Relaxed crystal structures

Cu4AuPO4 (P4/nmm), relaxed in r2SCAN+rVV10:
{"group": "P4/nmm", "origin": 2, "cell": {"a": 6.456, "c": 6.596}, "sites": [["Cu", "8j", -0.02, -0.02, 0.3187], ["Au", "2c", 0.25, 0.25, 0.4342], ["P", "2a", 0.75, 0.25, 0], ["O", "8i", 0.25, 0.5562, 0.8656]]}

Cu4AuPO4 (P1), relaxed in r2SCAN+rVV10:
{"group": "P1", "cell": {"a": 5.046, "b": 5.219, "c": 38.702, "alpha": 91.12, "beta": 93.38, "gamma": 113.62}, "sites": [["Cu", "1a", 0, 0, 0], ["Cu", "1a", 0.0005, 0.504, 0.9985], ["Cu", "1a", 0.0936, 0.5991, 0.2778], ["Cu", "1a", 0.1184, 0.9396, 0.8921], ["Cu", "1a", 0.1479, 0.2896, 0.7426], ["Cu", "1a", 0.1552, 0.5005, 0.1654], ["Cu", "1a", 0.1717, 0.6384, 0.592], ["Cu", "1a", 0.1983, 0.3137, 0.0555], ["Cu", "1a", 0.2009, 0.987, 0.4426], ["Cu", "1a", 0.3107, 0.4146, 0.3363], ["Cu", "1a", 0.3219, 0.9206, 0.3326], ["Cu", "1a", 0.4105, 0.5834, 0.9395], ["Cu", "1a", 0.4123, 0.1497, 0.11], ["Cu", "1a", 0.4172, 0.2996, 0.227], ["Cu", "1a", 0.4179, 0.946, 0.7885], ["Cu", "1a", 0.4251, 0.6468, 0.1095], ["Cu", "1a", 0.4379, 0.2981, 0.6387], ["Cu", "1a", 0.4713, 0.6411, 0.4875], ["Cu", "1a", 0.5036, 0.9835, 0.9997], ["Cu", "1a", 0.5921, 0.6243, 0.2817], ["Cu", "1a", 0.6109, 0.1209, 0.2791], ["Cu", "1a", 0.6155, 0.9632, 0.1649], ["Cu", "1a", 0.71, 0.3207, 0.0554], ["Cu", "1a", 0.717, 0.826, 0.0553], ["Cu", "1a", 0.8243, 0.9556, 0.3357], ["Cu", "1a", 0.8496, 0.285, 0.8469], ["Cu", "1a", 0.8754, 0.7534, 0.2265], ["Cu", "1a", 0.8815, 0.629, 0.6959], ["Cu", "1a", 0.8984, 0.267, 0.2209], ["Cu", "1a", 0.9009, 0.9816, 0.5461], ["Cu", "1a", 0.9086, 0.3436, 0.3954], ["Cu", "1a", 0.9273, 0.661, 0.1102], ["Au", "1a", 0.1043, 0.1057, 0.2798], ["Au", "1a", 0.1289, 0.995, 0.1711], ["Au", "1a", 0.2126, 0.8191, 0.0541], ["Au", "1a", 0.3908, 0.7846, 0.2243], ["Au", "1a", 0.4898, 0.4734, 0.0023], ["Au", "1a", 0.6467, 0.4725, 0.1667], ["Au", "1a", 0.828, 0.4616, 0.333], ["Au", "1a", 0.9142, 0.1588, 0.1105], ["P", "1a", 0.4758, 0.6547, 0.8591], ["P", "1a", 0.5067, 0.0052, 0.7088], ["P", "1a", 0.5291, 0.3505, 0.5584], ["P", "1a", 0.5647, 0.7064, 0.4064], ["P", "1a", 0.7553, 0.2209, 0.928], ["P", "1a", 0.7905, 0.5768, 0.7763], ["P", "1a", 0.8128, 0.9223, 0.6259], ["P", "1a", 0.8439, 0.274, 0.4756], ["O", "1a", 0.0207, 0.195, 0.6438], ["O", "1a", 0.0528, 0.5517, 0.4924], ["O", "1a", 0.267, 0.3775, 0.8421], ["O", "1a", 0.2988, 0.732, 0.691], ["O", "1a", 0.3208, 0.0763, 0.5409], ["O", "1a", 0.3502, 0.7211, 0.8923], ["O", "1a", 0.351, 0.428, 0.3884], ["O", "1a", 0.3757, 0.0631, 0.7425], ["O", "1a", 0.3988, 0.4113, 0.592], ["O", "1a", 0.432, 0.7596, 0.4395], ["O", "1a", 0.4572, 0.2346, 0.9199], ["O", "1a", 0.4907, 0.5858, 0.7674], ["O", "1a", 0.5136, 0.932, 0.6173], ["O", "1a", 0.516, 0.9055, 0.836], ["O", "1a", 0.5357, 0.2588, 0.6866], ["O", "1a", 0.5457, 0.2876, 0.4662], ["O", "1a", 0.5616, 0.6025, 0.5358], ["O", "1a", 0.5985, 0.9475, 0.3813], ["O", "1a", 0.7232, 0.9795, 0.953], ["O", "1a", 0.7583, 0.3243, 0.7988], ["O", "1a", 0.7737, 0.6405, 0.8684], ["O", "1a", 0.7836, 0.6684, 0.6481], ["O", "1a", 0.8029, 0.0235, 0.4987], ["O", "1a", 0.8058, 0.9956, 0.7175], ["O", "1a", 0.8288, 0.3414, 0.5674], ["O", "1a", 0.8623, 0.6919, 0.4146], ["O", "1a", 0.8882, 0.168, 0.8949], ["O", "1a", 0.9207, 0.5166, 0.7426], ["O", "1a", 0.9436, 0.8646, 0.5922], ["O", "1a", 0.9684, 0.499, 0.9461], ["O", "1a", 0.9688, 0.206, 0.4424], ["O", "1a", 0.9986, 0.8505, 0.7939]]}

Cu4AuPO4 (I-4), relaxed in r2SCAN+rVV10:
{"group": "I-4", "cell": {"a": 8.482, "c": 3.643}, "sites": [["P", "2a", 0, 0, 0], ["Au", "2c", 0, 0.5, 0.25], ["O", "8g", 0.1259, 0.0964, 0.7846], ["Cu", "8g", 0.003, 0.293, 0.7326]]}

Cu4AuPO4 (P-1), relaxed in r2SCAN+rVV10:
{"group": "P-1", "cell": {"a": 4.757, "b": 5.262, "c": 40.239, "alpha": 87.16, "beta": 87.2, "gamma": 69.26}, "sites": [["Cu", "2i", 0.9431, 0.1642, 0.0733], ["Cu", "2i", 0.1837, 0.4913, 0.12], ["Cu", "2i", 0.7029, 0.8376, 0.0266], ["P", "2i", 0.5571, 0.887, 0.1058], ["P", "2i", 0.3293, 0.4415, 0.0408], ["O", "2i", 0.7447, 0.627, 0.1236], ["O", "2i", 0.1418, 0.7018, 0.023], ["O", "2i", 0.2463, 0.8775, 0.0989], ["O", "2i", 0.6399, 0.4511, 0.0478], ["O", "2i", 0.1737, 0.3936, 0.0745], ["O", "2i", 0.7125, 0.9348, 0.0721], ["O", "2i", 0.5316, 0.1397, 0.1263], ["O", "2i", 0.355, 0.1893, 0.0202], ["Cu", "2i", 0.8236, 0.4978, 0.2202], ["Cu", "2i", 0.065, 0.8071, 0.272], ["Cu", "2i", 0.5886, 0.167, 0.1731], ["P", "2i", 0.4318, 0.2296, 0.2528], ["P", "2i", 0.2108, 0.7682, 0.1878], ["O", "2i", 0.6218, 0.9629, 0.2713], ["O", "2i", 0.0245, 0.029, 0.1699], ["O", "2i", 0.1194, 0.2192, 0.2484], ["O", "2i", 0.5216, 0.7809, 0.1947], ["O", "2i", 0.0594, 0.7207, 0.2214], ["O", "2i", 0.5952, 0.2601, 0.2196], ["O", "2i", 0.4264, 0.4716, 0.2742], ["O", "2i", 0.2422, 0.516, 0.1668], ["Cu", "2i", 0.5403, 0.4083, 0.3208], ["Cu", "2i", 0.5098, 0.9368, 0.3183], ["Au", "2i", 0.0444, 0.825, 0.3391], ["Cu", "2i", 0.0766, 0.3, 0.347], ["Au", "2i", 0.5941, 0.6562, 0.3723], ["Cu", "2i", 0.5841, 0.1527, 0.3742], ["Cu", "2i", 0.1245, 0.5127, 0.4014], ["Cu", "2i", 0.1246, 0.0029, 0.4017], ["Au", "2i", 0.6531, 0.3663, 0.4304], ["Cu", "2i", 0.677, 0.858, 0.43], ["Au", "2i", 0.1997, 0.2036, 0.4595], ["Cu", "2i", 0.1775, 0.716, 0.4592], ["Cu", "2i", 0.7347, 0.0743, 0.4859], ["Cu", "2i", 0.7161, 0.5823, 0.4863]]}

Cu4AuPO4 (P-1), relaxed in r2SCAN+rVV10:
{"group": "P-1", "cell": {"a": 5.03, "b": 5.214, "c": 38.859, "alpha": 87.56, "beta": 91.13, "gamma": 66.44}, "sites": [["Cu", "2i", 0.9687, 0.1689, 0.0749], ["Cu", "2i", 0.2264, 0.5081, 0.1209], ["Cu", "2i", 0.7137, 0.8322, 0.0284], ["P", "2i", 0.6022, 0.8797, 0.1085], ["P", "2i", 0.3363, 0.4557, 0.0413], ["O", "2i", 0.805, 0.6048, 0.126], ["O", "2i", 0.1336, 0.73, 0.0235], ["O", "2i", 0.3038, 0.8716, 0.0997], ["O", "2i", 0.6342, 0.4645, 0.0499], ["O", "2i", 0.1966, 0.3959, 0.0749], ["O", "2i", 0.7413, 0.9414, 0.0749], ["O", "2i", 0.5661, 0.1311, 0.1308], ["O", "2i", 0.3704, 0.2035, 0.0192], ["Cu", "2i", 0.9025, 0.5086, 0.224], ["Cu", "2i", 0.1901, 0.8661, 0.2724], ["Cu", "2i", 0.6456, 0.1679, 0.1786], ["P", "2i", 0.5281, 0.2308, 0.2592], ["P", "2i", 0.2671, 0.7942, 0.1911], ["O", "2i", 0.743, -0.0404, 0.2783], ["O", "2i", 0.0646, 0.0713, 0.1737], ["O", "2i", 0.2362, 0.2071, 0.2509], ["O", "2i", 0.5642, 0.807, 0.2], ["O", "2i", 0.1305, 0.7299, 0.2243], ["O", "2i", 0.6717, 0.2809, 0.226], ["O", "2i", 0.4773, 0.4778, 0.2826], ["O", "2i", 0.3111, 0.5438, 0.1682], ["Au", "2i", 0.3411, -0.041, 0.3369], ["Au", "2i", 0.8411, 0.4357, 0.3409], ["Cu", "2i", 0.3318, 0.4632, 0.331], ["Cu", "2i", 0.8468, -0.0637, 0.3296], ["Au", "2i", 0.1056, 0.6665, 0.3908], ["Cu", "2i", 0.5926, 0.6962, 0.395], ["Cu", "2i", 0.1349, 0.1511, 0.3955], ["Cu", "2i", 0.6152, 0.1756, 0.3876], ["Au", "2i", 0.802, 0.3338, 0.446], ["Cu", "2i", 0.3096, 0.3223, 0.4473], ["Cu", "2i", 0.7921, 0.8411, 0.4471], ["Cu", "2i", 0.2993, 0.8283, 0.4485], ["Cu", "1f", 0.5, 0, 0.5], ["Cu", "1g", 0, 0.5, 0.5], ["Cu", "1b", 0, 0, 0.5], ["Cu", "1h", 0.5, 0.5, 0.5]]}

Cu4AuPO4 (P-1), relaxed in r2SCAN+rVV10:
{"group": "P-1", "cell": {"a": 4.646, "b": 5.176, "c": 12.36, "alpha": 73.23, "beta": 79.08, "gamma": 62.18}, "sites": [["Cu", "2i", 0.2336, 0.1674, 0.0419], ["Cu", "2i", 0.1161, 0.1803, 0.3156], ["Cu", "2i", 0.6229, 0.7364, 0.368], ["Cu", "2i", 0.5081, 0.2096, 0.4258], ["Au", "2i", -0.07, 0.261, 0.5308], ["P", "2i", 0.4841, 0.5231, 0.1643], ["O", "2i", 0.7491, 0.4982, 0.0667], ["O", "2i", 0.1981, 0.8361, 0.1442], ["O", "2i", 0.6448, 0.4629, 0.2768], ["O", "2i", 0.3771, 1.2749, 0.1816]]}

Cu4AuPO4 (P-1), relaxed in r2SCAN+rVV10:
{"group": "P-1", "cell": {"a": 4.564, "b": 5.116, "c": 46.509, "alpha": 89.05, "beta": 87.7, "gamma": 62.67}, "sites": [["P", "2i", 0.8396, 0.632, 0.0414], ["O", "2i", 0.5839, 0.7264, 0.0669], ["O", "2i", 0.1612, 0.3667, 0.0504], ["O", "2i", 0.6998, 0.5385, 0.0159], ["O", "2i", 0.9012, 0.8943, 0.0325], ["Cu", "2i", 0.1169, 0.0836, 0.0738], ["Cu", "2i", 0.5933, 0.1839, 0.0092], ["P", "2i", 0.8204, 0.9033, 0.124], ["O", "2i", 0.076, 0.8089, 0.0984], ["O", "2i", 0.4989, 0.1687, 0.115], ["O", "2i", 0.9603, 0.9964, 0.1495], ["O", "2i", 0.7586, 0.6411, 0.1329], ["Cu", "2i", 0.543, 0.4518, 0.0916], ["Cu", "2i", 0.0663, 0.3516, 0.1562], ["P", "2i", 0.5004, 0.1674, 0.2067], ["O", "2i", 0.2439, 0.2648, 0.2322], ["O", "2i", 0.8202, 0.9014, 0.2158], ["O", "2i", 0.3598, 0.0741, 0.1813], ["O", "2i", 0.5639, 0.4286, 0.1977], ["Cu", "2i", 0.7762, 0.6176, 0.2391], ["Cu", "2i", 0.2544, 0.7189, 0.1745], ["P", "2i", 0.4805, 0.4275, 0.2895], ["O", "2i", 0.7409, 0.3436, 0.2647], ["O", "2i", 0.1797, 0.7201, 0.2834], ["O", "2i", 0.6461, 0.4558, 0.3177], ["O", "2i", 0.3865, 0.179, 0.295], ["Cu", "2i", 0.2196, 0.9917, 0.2582], ["Cu", "2i", 0.119, 0.2004, 0.3294], ["Cu", "2i", 0.6392, 0.7769, 0.3418], ["Cu", "2i", 0.5294, 0.2824, 0.3566], ["Au", "2i", 0.0997, 0.8317, 0.3676], ["Au", "2i", 0.9628, 0.3873, 0.3841], ["Cu", "2i", 0.5334, 0.9304, 0.396], ["Cu", "2i", 0.4101, 0.4766, 0.4114], ["Cu", "2i", 0.9644, 1.0099, 0.4237], ["Cu", "2i", 0.8415, 0.5519, 0.4382], ["Au", "2i", 0.414, 0.0935, 0.4501], ["Au", "2i", 0.2714, 0.6491, 0.467], ["Cu", "2i", 0.8442, 0.1906, 0.479], ["Cu", "2i", 0.7204, 0.7349, 0.4941]]}

Cu4AuPO4 (P-1), relaxed in r2SCAN+rVV10:
{"group": "P-1", "cell": {"a": 4.534, "b": 5.005, "c": 47.496, "alpha": 90.47, "beta": 87.7, "gamma": 63.71}, "sites": [["P", "2i", 0.8362, 0.6412, 0.0409], ["O", "2i", 0.58, 0.737, 0.0661], ["O", "2i", 0.1555, 0.376, 0.0492], ["O", "2i", 0.696, 0.5447, 0.0156], ["O", "2i", 0.8987, 0.9086, 0.0325], ["Cu", "2i", 0.1112, 0.0954, 0.0726], ["Cu", "2i", 0.5924, 0.1844, 0.0091], ["P", "2i", 0.8204, 0.9178, 0.1228], ["O", "2i", 0.0769, 0.8223, 0.0976], ["O", "2i", 0.5012, 0.1831, 0.1145], ["O", "2i", 0.9603, 1.014, 0.1481], ["O", "2i", 0.7579, 0.6502, 0.1311], ["Cu", "2i", 0.5457, 0.4639, 0.0911], ["Cu", "2i", 0.0638, 0.3746, 0.1546], ["P", "2i", 0.4931, 0.1989, 0.2045], ["O", "2i", 0.2365, 0.2944, 0.2297], ["O", "2i", 0.8119, 0.9329, 0.2127], ["O", "2i", 0.3521, 0.1038, 0.1793], ["O", "2i", 0.5556, 0.4668, 0.1962], ["Cu", "2i", 0.7679, 0.6519, 0.236], ["Cu", "2i", 0.2484, 0.7433, 0.1729], ["P", "2i", 0.5068, 0.4639, 0.2886], ["O", "2i", 0.7356, 0.3846, 0.2617], ["O", "2i", 0.2164, 0.7784, 0.2865], ["O", "2i", 0.7167, 0.4628, 0.3138], ["O", "2i", 0.3938, 0.2221, 0.2927], ["Cu", "2i", 0.23, 1.033, 0.2575], ["Cu", "2i", 0.1545, 0.1059, 0.3225], ["Cu", "2i", 0.6497, 0.7296, 0.3456], ["Au", "2i", 0.4548, 0.292, 0.3576], ["Au", "2i", 0.0652, 0.8735, 0.3699], ["Cu", "2i", 0.9159, 0.4148, 0.3864], ["Cu", "2i", 0.4969, 0.9524, 0.3992], ["Cu", "2i", 0.3807, 0.4932, 0.4119], ["Cu", "2i", 0.942, 0.0405, 0.4246], ["Au", "2i", 0.8213, 0.5951, 0.4387], ["Cu", "2i", 0.3709, 0.1292, 0.4507], ["Cu", "2i", 0.2753, 0.6586, 0.4659], ["Au", "2i", 0.8176, 0.1941, 0.4793], ["Cu", "2i", 0.7243, 0.7329, 0.494]]}

Cu2PO4 (C2/c), relaxed in r2SCAN+rVV10:
{"group": "C2/c", "cell": {"a": 8.905, "b": 4.498, "c": 8.137, "beta": 105.94}, "sites": [["Cu", "8f", 0.1735, 0.0628, 0.0561], ["P", "4e", 0, 0.5763, 0.25], ["O", "8f", 0.0048, 0.2242, 0.5965], ["O", "8f", 0.1482, 0.3837, 0.2999]]}

Cu4AuPO4 (P-1), relaxed in r2SCAN+rVV10:
{"group": "P-1", "cell": {"a": 4.52, "b": 4.847, "c": 47.739, "alpha": 88.9, "beta": 89.18, "gamma": 67.16}, "sites": [["P", "2i", 0.8592, 0.6368, 0.0406], ["O", "2i", 0.6188, 0.7214, 0.0655], ["O", "2i", 0.1714, 0.3761, 0.0488], ["O", "2i", 0.7047, 0.5472, 0.0154], ["O", "2i", 0.925, 0.9145, 0.0316], ["Cu", "2i", 0.1548, 0.0702, 0.0722], ["Cu", "2i", 0.6042, 0.1825, 0.0082], ["P", "2i", 0.8998, 0.8657, 0.1229], ["O", "2i", 0.1402, 0.781, 0.098], ["O", "2i", 0.5877, 0.1265, 0.1147], ["O", "2i", 0.0544, 0.9549, 0.148], ["O", "2i", 0.8336, 0.5881, 0.1319], ["Cu", "2i", 0.6042, 0.4323, 0.0913], ["Cu", "2i", 0.1538, 0.3203, 0.1554], ["P", "2i", 0.6193, 0.1403, 0.2039], ["O", "2i", 0.3777, 0.2313, 0.2288], ["O", "2i", 0.9288, 0.8781, 0.2123], ["O", "2i", 0.463, 0.0502, 0.1789], ["O", "2i", 0.6889, 0.4152, 0.1946], ["Cu", "2i", 0.9133, 0.5697, 0.2356], ["Cu", "2i", 0.3656, 0.6843, 0.1714], ["P", "2i", 0.6797, 0.3814, 0.2871], ["O", "2i", 0.9022, 0.2718, 0.2613], ["O", "2i", 0.3728, 0.6497, 0.2795], ["O", "2i", 0.8713, 0.469, 0.3095], ["O", "2i", 0.5828, 0.1293, 0.2987], ["Cu", "2i", 0.3757, 0.9441, 0.2551], ["Cu", "2i", 0.2532, 0.2782, 0.3329], ["Cu", "2i", 0.7573, 0.8278, 0.3316], ["Au", "2i", 0.7503, 0.2627, 0.3622], ["Au", "2i", 0.2673, 0.774, 0.3613], ["Cu", "2i", 0.2532, 0.2668, 0.3906], ["Cu", "2i", 0.764, 0.7601, 0.3903], ["Au", "2i", 0.7547, 0.2645, 0.4201], ["Cu", "2i", 0.257, 0.7642, 0.4173], ["Cu", "2i", 0.2537, 0.2581, 0.4466], ["Cu", "2i", 0.7548, 0.7606, 0.444], ["Au", "2i", 0.2539, 0.7528, 0.4721], ["Cu", "2i", 0.7523, 0.252, 0.4739], ["Cu", "2i", 0.2492, 0.2495, 0.4999]]}

Cu4AuPO4 (I4/m), relaxed in r2SCAN+rVV10:
{"group": "I4/m", "cell": {"a": 7.995, "c": 8.95}, "sites": [["P", "4d", 0, 0.5, 0.25], ["Au", "4e", 0, 0, 0.3528], ["Cu", "16i", 0.1215, 0.1698, 0.1386], ["O", "16i", 0.1306, 0.4023, 0.1571]]}

Cu4AuPO4 (P-1), relaxed in r2SCAN+rVV10:
{"group": "P-1", "cell": {"a": 4.297, "b": 4.978, "c": 24.042, "alpha": 86.48, "beta": 88.14, "gamma": 65.57}, "sites": [["Cu", "2i", 0.0162, 0.4128, 0.164], ["Cu", "2i", 0.0758, 0.4084, 0.6839], ["Cu", "2i", 0.0769, 0.3195, 0.9601], ["Cu", "2i", 0.1006, 0.1799, 0.5178], ["Cu", "2i", 0.2618, 0.0633, 0.8717], ["Cu", "2i", 0.264, 0.7727, 0.1918], ["Cu", "2i", 0.3612, 0.9463, 0.3545], ["Cu", "2i", 0.3919, 0.7785, 0.9889], ["Au", "2i", 0.1469, 0.1246, 0.0715], ["Au", "2i", 0.4748, 0.5291, 0.1001], ["P", "2i", 0.3591, 0.6191, 0.5826], ["P", "2i", 0.3672, 0.8422, 0.7494], ["O", "2i", 0.0331, 0.1194, 0.7354], ["O", "2i", 0.1069, 0.6955, 0.6325], ["O", "2i", 0.2015, 0.5398, 0.5327], ["O", "2i", 0.2913, 0.573, 0.7666], ["O", "2i", 0.3101, 0.648, 0.4004], ["O", "2i", 0.3927, 0.2286, 0.3013], ["O", "2i", 0.4275, 0.8928, 0.5651], ["O", "2i", 0.4583, 0.0867, 0.2013]]}
